Relaxed structures: P212121 Ag2SiO3(010) on P42/mnm CoF2(100)

1 cell of Ag2SiO3(010) on 3 of CoF2(100), with [100] along [010]; the film is strained by +1.8% and −4.2% in the plane and +1.6% along its normal. The learned potential PET-MAD placed the film on the substrate, for up to three pairs of terminations. DFT then relaxed up to 6 Å on each side of the interface, with the rest of the substrate held and the rest of the film rigid, and the same atoms of each slab alone.

The interface (28 Ag, 24 Co, 48 F, 42 O and 14 Si atoms), relaxed in r2SCAN+rVV10:
156
Lattice="0 4.6316 0 -9.5367 0 0 0 0 60.48" pbc="T T F"
F -6.36 1.695 7.842
F -3.181 1.695 7.842
F -0.003 1.695 7.842
Co -7.949 2.273 8.797
Co -4.77 2.273 8.797
Co -1.591 2.273 8.797
F -6.358 3.332 9.674
F -3.179 3.332 9.674
F 0 3.332 9.674
F -7.948 0.962 10.294
F -4.769 0.962 10.294
F -1.59 0.962 10.294
Co -6.358 0.003 11.174
Co -3.179 0.003 11.174
Co -0.001 0.003 11.174
F -7.948 3.704 12.073
F -4.77 3.704 12.073
F -1.591 3.704 12.073
F -6.358 1.393 12.609
F -3.179 1.393 12.609
F 0 1.393 12.609
Co -7.947 2.316 13.515
Co -4.768 2.316 13.515
Co -1.589 2.316 13.515
F -6.358 3.226 14.425
F -3.179 3.226 14.425
F 0 3.226 14.425
F -7.947 0.91 14.921
F -4.768 0.91 14.921
F -1.589 0.91 14.921
Co -6.358 0 15.831
Co -3.179 0 15.831
Co 0 0 15.831
F -7.947 3.721 16.741
F -4.768 3.721 16.741
F -1.589 3.721 16.741
F -6.358 1.405 17.236
F -3.179 1.405 17.236
F 0 1.405 17.236
Co -7.947 2.316 18.147
Co -4.768 2.316 18.147
Co -1.589 2.316 18.147
F -6.358 3.226 19.057
F -3.179 3.226 19.057
F 0 3.226 19.057
F -7.947 0.91 19.552
F -4.768 0.91 19.552
F -1.589 0.91 19.552
Co -6.358 0 20.463
Co -3.179 0 20.463
Co 0 0 20.463
F -7.938 3.706 21.325
F -4.766 3.705 21.37
F -1.592 3.701 21.368
F -6.339 1.352 21.938
F -3.168 1.381 21.93
F -0.01 1.393 21.881
Co -7.954 2.314 22.73
Co -4.743 2.335 22.823
Co -1.572 2.328 22.846
F -9.467 3.313 23.611
F -6.395 3.265 23.635
F -3.158 3.279 23.705
F -4.782 1.015 24.318
F -1.492 0.958 24.292
F -8.017 1.052 24.289
Co -6.424 0.097 24.979
Co -9.523 4.545 25.192
Co -3.097 4.564 25.247
F -5.005 3.682 25.848
F -1.415 3.609 25.975
F -7.84 4.165 26.285
O -3.197 0.881 26.871
Ag -5.199 2.155 27.285
Si -3.319 0.403 28.383
Ag -6.862 3.941 28.547
O -3.098 3.45 28.662
O -4.865 0.74 28.889
O -2.216 1.139 29.353
Si -2.181 2.714 29.816
O -0.684 3.318 29.838
Ag -8.646 1.981 29.926
Ag -5.331 2.326 30.336
O -7.347 0.433 30.409
O -2.909 2.807 31.261
Ag -0.715 0.173 31.514
Ag -3.609 0.644 31.848
O -5.535 3.809 31.942
Si -6.999 4.471 31.862
O -8.137 3.343 32.256
O -7.096 1.028 32.999
O -0.156 1.446 33.292
Si -8.238 2.15 33.381
Ag -1.782 2.892 33.445
Ag -4.963 2.519 33.722
O -3.194 4.4 33.939
O -7.971 2.751 34.843
Ag -0.189 4.628 35.052
Ag -6.56 4.273 35.33
Si -3.482 0.367 35.397
O -4.934 1.093 35.48
O -2.355 1.511 35.778
O -3.404 3.828 36.557
O -0.822 3.381 36.847
Si -2.279 2.679 36.938
Ag -8.739 1.938 37.001
Ag -5.555 2.312 37.278
O -7.332 0.431 37.492
O -2.543 2.08 38.401
Ag -0.796 0.203 38.605
Ag -3.961 0.558 38.886
Si -7.039 4.463 38.949
O -5.588 3.735 39.029
O -8.166 3.32 39.332
O -7.11 1.004 40.109
O -0.156 1.446 40.402
Si -8.238 2.15 40.491
Ag -1.782 2.892 40.555
Ag -4.963 2.519 40.832
O -3.194 4.4 41.049
O -7.971 2.751 41.953
Ag -0.189 4.628 42.162
Ag -6.56 4.273 42.44
Si -3.482 0.367 42.507
O -4.934 1.093 42.59
O -2.355 1.511 42.889
O -3.404 3.828 43.667
Si -2.279 2.679 44.048
O -0.822 3.381 43.958
Ag -8.739 1.938 44.111
Ag -5.555 2.312 44.388
O -7.332 0.431 44.602
O -2.543 2.08 45.511
Ag -0.796 0.203 45.715
Ag -3.961 0.558 45.996
O -5.588 3.735 46.139
Si -7.039 4.463 46.059
O -8.166 3.32 46.442
O -7.121 1.009 47.201
O -0.173 1.482 47.514
Si -8.235 2.154 47.593
Ag -1.968 2.873 47.647
Ag -4.953 2.543 48.05
O -3.304 4.46 48.273
O -7.879 2.776 49.032
Ag -0.421 0.024 49.108
Ag -6.588 4.347 49.574
Si -3.593 0.455 49.741
O -5.065 1.12 49.823
O -2.485 1.67 49.979
Ag -8.682 1.75 50.841
O -0.727 3.464 50.875
O -3.349 3.976 50.924
Si -2.234 2.8 51.168
Ag -1.089 0.446 52.321
O -2.18 2.197 52.639

The strained slab of P212121 Ag2SiO3(010) alone (28 Ag, 42 O and 14 Si atoms), relaxed in r2SCAN+rVV10:
84
Lattice="0 4.6316 0 -9.5367 0 0 0 0 40.32" pbc="T T F"
O -3.53 4.529 7.259
Ag -4.643 2.777 7.563
Si -3.497 0.492 8.736
O -5.003 1.139 9.031
O -2.379 1.669 8.977
Ag -6.606 4.08 9.04
O -3.235 3.995 9.923
O -0.653 3.449 10.07
Si -2.126 2.782 10.154
Ag -8.637 2.079 10.324
Ag -5.33 2.356 10.773
O -7.379 0.479 10.861
O -2.406 2.151 11.621
Ag -0.765 0.252 11.829
Ag -3.764 0.593 12.245
Si -7.016 4.492 12.3
O -5.539 3.821 12.366
O -8.129 3.347 12.689
O -7.082 1.035 13.448
O -0.151 1.452 13.731
Si -8.232 2.156 13.82
Ag -1.776 2.898 13.884
Ag -4.958 2.525 14.161
O -3.188 4.406 14.378
O -7.965 2.758 15.282
Ag -0.184 0.003 15.491
Si -3.476 0.374 15.836
Ag -6.555 4.279 15.769
O -4.929 1.099 15.919
O -2.349 1.517 16.218
O -3.399 3.834 16.996
O -0.817 3.387 17.287
Ag -8.734 1.944 17.44
Si -2.273 2.686 17.377
Ag -5.55 2.318 17.717
O -7.327 0.437 17.931
O -2.538 2.086 18.84
Ag -0.79 0.209 19.044
Ag -3.956 0.564 19.325
Si -7.033 4.469 19.389
O -5.582 3.741 19.468
O -8.16 3.326 19.771
O -7.105 1.01 20.548
O -0.151 1.452 20.841
Si -8.232 2.156 20.93
Ag -1.776 2.898 20.994
Ag -4.958 2.525 21.271
O -3.188 4.406 21.488
O -7.965 2.758 22.393
Ag -0.184 0.003 22.601
Si -3.476 0.374 22.946
Ag -6.555 4.279 22.879
O -4.929 1.099 23.029
O -2.349 1.517 23.328
O -3.399 3.834 24.106
O -0.817 3.387 24.397
Si -2.273 2.686 24.487
Ag -8.734 1.944 24.55
Ag -5.55 2.318 24.827
O -7.327 0.437 25.041
O -2.538 2.086 25.95
Ag -0.79 0.209 26.154
Ag -3.956 0.564 26.435
Si -7.033 4.469 26.499
O -5.582 3.741 26.578
O -8.16 3.326 26.881
O -7.116 1.015 27.64
O -0.168 1.488 27.953
Si -8.229 2.16 28.033
Ag -1.962 2.88 28.087
Ag -4.947 2.549 28.489
O -3.299 4.466 28.712
Ag -0.416 0.031 29.547
O -7.874 2.782 29.471
Ag -6.583 4.353 30.013
Si -3.588 0.462 30.181
O -5.06 1.126 30.262
O -2.48 1.676 30.418
Ag -8.677 1.756 31.28
O -0.721 3.47 31.314
O -3.344 3.982 31.363
Si -2.229 2.806 31.607
Ag -1.084 0.452 32.76
O -2.175 2.203 33.079
